Relaxed structures: Fm-3m NiSi2(111) on P63/mmc Hf(0001)

9 cells of NiSi2(111) on 13 of Hf(0001), with [01-1] along [7-5-20]; the film is strained by +0.7% and +0.7% in the plane and −0.3% along its normal. The learned potential PET-MAD placed the film on the substrate, for up to three pairs of terminations. DFT then relaxed up to 6 Å on each side of the interface, with the rest of the substrate held and the rest of the film rigid, and the same atoms of each slab alone.

The interface (65 Hf, 36 Ni and 72 Si atoms), relaxed in r2SCAN+rVV10:
173
Lattice="-3.1827 11.0253 0 -7.9568 -8.269 0 0 0 35.84" pbc="T T F"
Hf -7.96 -4.594 6.56
Hf -4.778 -4.594 6.56
Hf -9.552 -1.838 6.56
Hf -6.369 -1.838 6.56
Hf -3.186 -1.838 6.56
Hf -7.96 0.919 6.56
Hf -4.778 0.919 6.56
Hf -1.595 0.919 6.56
Hf -9.552 3.675 6.56
Hf -6.369 3.675 6.56
Hf -3.186 3.675 6.56
Hf -4.778 6.431 6.56
Hf -3.186 9.188 6.56
Hf -7.957 -6.433 8.98
Hf -6.366 -3.676 8.98
Hf -7.957 -0.92 8.98
Hf -4.775 -0.92 8.98
Hf -1.592 -0.92 8.98
Hf -9.549 1.836 8.98
Hf -6.366 1.836 8.98
Hf -3.183 1.836 8.98
Hf -7.957 4.593 8.98
Hf -4.775 4.593 8.98
Hf -1.592 4.593 8.98
Hf -6.366 7.349 8.98
Hf -3.183 7.349 8.98
Hf -7.957 -4.594 11.543
Hf -4.774 -4.594 11.543
Hf -9.548 -1.837 11.543
Hf -6.365 -1.837 11.543
Hf -3.183 -1.838 11.543
Hf -7.957 0.919 11.543
Hf -4.774 0.919 11.543
Hf -1.591 0.919 11.543
Hf -9.548 3.675 11.543
Hf -6.365 3.675 11.543
Hf -3.183 3.675 11.543
Hf -4.774 6.431 11.543
Hf -3.183 9.188 11.543
Hf -7.951 -0.919 13.915
Hf -7.994 -6.415 14.037
Hf -1.563 -0.887 14.034
Hf -4.795 -0.803 13.96
Hf -9.648 1.768 13.97
Hf -3.169 1.799 14.031
Hf -1.485 4.55 13.962
Hf -6.237 -3.639 14.117
Hf -6.46 1.928 14.11
Hf -3.222 7.232 14.117
Hf -4.829 4.535 14.185
Hf -7.975 4.673 14.199
Hf -6.289 7.32 14.199
Hf -9.315 -2.017 16.34
Hf -8.234 0.815 16.35
Hf -3.275 -1.59 16.41
Hf -6.312 -1.539 16.357
Hf -9.703 3.487 16.421
Hf -2.914 3.631 16.414
Hf -7.639 -4.625 16.523
Hf -4.892 1.22 16.523
Hf -3.377 8.937 16.528
Hf -1.58 0.913 16.633
Hf -4.657 -4.295 16.924
Hf -6.672 3.636 16.889
Hf -4.573 6.178 16.888
Si -6.542 -2.714 18.591
Si -3.577 0.233 18.586
Si -7.089 1.189 18.582
Si -1.169 2.981 18.595
Si -4.639 3.919 18.564
Si -8.573 4.816 18.584
Si -2.242 7.031 18.584
Si -5.834 7.791 18.566
Si -3.174 10.552 18.602
Ni -4.388 -1.929 19.229
Ni -7.942 -0.918 19.214
Ni -8.849 2.661 19.229
Ni -2.636 4.772 19.219
Ni -6.345 5.511 19.227
Ni -6.95 -4.741 19.417
Ni -5.132 1.847 19.417
Ni -3.79 8.4 19.417
Ni -1.582 0.919 19.554
Si -7.373 -6.85 20.141
Si -4.802 -4.053 20.084
Si -8.494 -3.067 20.06
Si -2.226 -1.207 20.136
Si -5.81 -0.325 20.064
Si -9.527 0.625 20.063
Si -3.097 2.54 20.14
Si -6.801 3.36 20.084
Si -4.263 6.196 20.082
Si -4.268 -1.889 21.599
Si -7.944 -0.936 21.571
Si -8.958 2.727 21.6
Si -2.657 4.628 21.596
Si -6.356 5.497 21.577
Si -6.906 -4.643 21.688
Si -5.254 1.822 21.686
Si -3.722 8.283 21.686
Si -1.58 0.903 21.78
Ni -4.767 -4.023 22.41
Ni -8.49 -3.072 22.4
Ni -5.827 -0.341 22.402
Ni -9.524 0.594 22.402
Ni -6.865 3.357 22.41
Ni -4.258 6.118 22.41
Ni -7.366 -6.804 22.458
Ni -2.172 -1.261 22.457
Ni -3.156 2.49 22.46
Si -6.364 -2.48 23.176
Si -3.719 0.303 23.191
Si -7.408 1.2 23.177
Si -1.025 3.043 23.19
Si -4.762 3.982 23.201
Si -8.455 4.863 23.2
Si -2.118 6.723 23.177
Si -5.849 7.626 23.2
Si -3.181 10.367 23.19
Si -7.423 -6.782 24.759
Si -4.771 -4.026 24.759
Si -8.484 -3.107 24.759
Si -2.118 -1.269 24.759
Si -5.832 -0.35 24.759
Si -9.545 0.568 24.759
Si -3.179 2.406 24.759
Si -6.892 3.325 24.759
Si -4.24 6.081 24.759
Ni -6.362 -2.495 25.498
Ni -3.71 0.262 25.498
Ni -7.423 1.18 25.498
Ni -1.058 3.018 25.498
Ni -4.771 3.937 25.498
Ni -8.484 4.856 25.498
Ni -2.119 6.693 25.498
Ni -5.832 7.612 25.498
Ni -3.18 10.368 25.498
Si -6.894 -4.638 26.283
Si -4.241 -1.882 26.283
Si -7.954 -0.963 26.283
Si -1.589 0.874 26.283
Si -5.302 1.793 26.283
Si -9.015 2.712 26.283
Si -2.65 4.549 26.283
Si -6.363 5.468 26.283
Si -3.711 8.225 26.283
Si -6.362 -2.494 27.86
Si -3.71 0.262 27.86
Si -7.423 1.181 27.86
Si -1.058 3.019 27.86
Si -4.771 3.937 27.86
Si -8.484 4.856 27.86
Si -2.119 6.694 27.86
Si -5.832 7.612 27.86
Si -3.179 10.369 27.86
Ni -6.892 -4.639 28.569
Ni -4.24 -1.883 28.569
Ni -7.953 -0.964 28.569
Ni -1.588 0.874 28.569
Ni -5.301 1.792 28.569
Ni -9.014 2.711 28.569
Ni -2.649 4.549 28.569
Ni -6.362 5.468 28.569
Ni -3.71 8.224 28.569
Si -7.424 -6.783 29.321
Si -4.772 -4.027 29.321
Si -8.485 -3.108 29.321
Si -2.12 -1.27 29.321
Si -5.833 -0.351 29.321
Si -9.546 0.567 29.321
Si -3.18 2.405 29.321
Si -6.894 3.324 29.321
Si -4.241 6.08 29.321

The strained slab of Fm-3m NiSi2(111) alone (36 Ni and 72 Si atoms), relaxed in r2SCAN+rVV10:
108
Lattice="-3.1827 11.0253 0 -7.9568 -8.269 0 0 0 24" pbc="T T F"
Si -6.346 -2.429 6.69
Si -3.693 0.327 6.69
Si -7.406 1.246 6.69
Si -1.041 3.084 6.69
Si -4.754 4.003 6.69
Si -8.467 4.921 6.69
Si -2.102 6.759 6.69
Si -5.815 7.678 6.69
Si -3.163 10.434 6.69
Ni -6.876 -4.571 7.402
Ni -4.223 -1.815 7.402
Ni -7.936 -0.896 7.402
Ni -1.571 0.942 7.402
Ni -5.284 1.861 7.402
Ni -8.997 2.779 7.402
Ni -2.632 4.617 7.402
Ni -6.345 5.536 7.402
Ni -3.693 8.292 7.402
Si -7.406 -6.713 8.088
Si -4.753 -3.957 8.088
Si -8.466 -3.038 8.088
Si -2.101 -1.2 8.088
Si -5.814 -0.282 8.088
Si -9.527 0.637 8.088
Si -3.162 2.475 8.088
Si -6.875 3.393 8.088
Si -4.223 6.15 8.088
Si -6.877 -4.577 9.677
Si -4.225 -1.821 9.677
Si -7.938 -0.902 9.677
Si -1.572 0.936 9.677
Si -5.285 1.855 9.677
Si -8.999 2.773 9.677
Si -2.633 4.611 9.677
Si -6.346 5.53 9.677
Si -3.694 8.286 9.677
Ni -7.408 -6.723 10.451
Ni -4.755 -3.967 10.451
Ni -8.469 -3.048 10.451
Ni -2.103 -1.21 10.451
Ni -5.816 -0.292 10.451
Ni -9.53 0.627 10.451
Ni -3.164 2.465 10.451
Ni -6.877 3.384 10.451
Ni -4.225 6.14 10.451
Si -6.347 -2.436 11.216
Si -3.695 0.32 11.216
Si -7.408 1.239 11.216
Si -1.042 3.076 11.216
Si -4.756 3.995 11.216
Si -8.469 4.914 11.216
Si -2.103 6.752 11.216
Si -5.817 7.67 11.216
Si -3.164 10.427 11.216
Si -7.413 -6.747 12.784
Si -4.761 -3.99 12.784
Si -8.474 -3.071 12.784
Si -2.109 -1.234 12.784
Si -5.822 -0.315 12.784
Si -9.535 0.604 12.784
Si -3.17 2.441 12.784
Si -6.883 3.36 12.784
Si -4.231 6.116 12.784
Ni -6.353 -2.459 13.524
Ni -3.701 0.297 13.524
Ni -7.414 1.216 13.524
Ni -1.048 3.053 13.524
Ni -4.762 3.972 13.524
Ni -8.475 4.891 13.524
Ni -2.109 6.729 13.524
Ni -5.822 7.647 13.524
Ni -3.17 10.404 13.524
Si -6.884 -4.603 14.309
Si -4.232 -1.847 14.309
Si -7.945 -0.928 14.309
Si -1.58 0.91 14.309
Si -5.293 1.829 14.309
Si -9.006 2.747 14.309
Si -2.641 4.585 14.309
Si -6.354 5.504 14.309
Si -3.701 8.26 14.309
Si -6.353 -2.459 15.886
Si -3.7 0.298 15.886
Si -7.414 1.216 15.886
Si -1.048 3.054 15.886
Si -4.761 3.973 15.886
Si -8.475 4.891 15.886
Si -2.109 6.729 15.886
Si -5.822 7.648 15.886
Si -3.17 10.404 15.886
Ni -6.883 -4.604 16.595
Ni -4.231 -1.847 16.595
Ni -7.944 -0.928 16.595
Ni -1.578 0.909 16.595
Ni -5.292 1.828 16.595
Ni -9.005 2.747 16.595
Ni -2.639 4.584 16.595
Ni -6.352 5.503 16.595
Ni -3.7 8.259 16.595
Si -7.415 -6.747 17.346
Si -4.762 -3.991 17.346
Si -8.476 -3.072 17.346
Si -2.11 -1.235 17.346
Si -5.823 -0.316 17.346
Si -9.537 0.603 17.346
Si -3.171 2.44 17.346
Si -6.884 3.359 17.346
Si -4.232 6.115 17.346
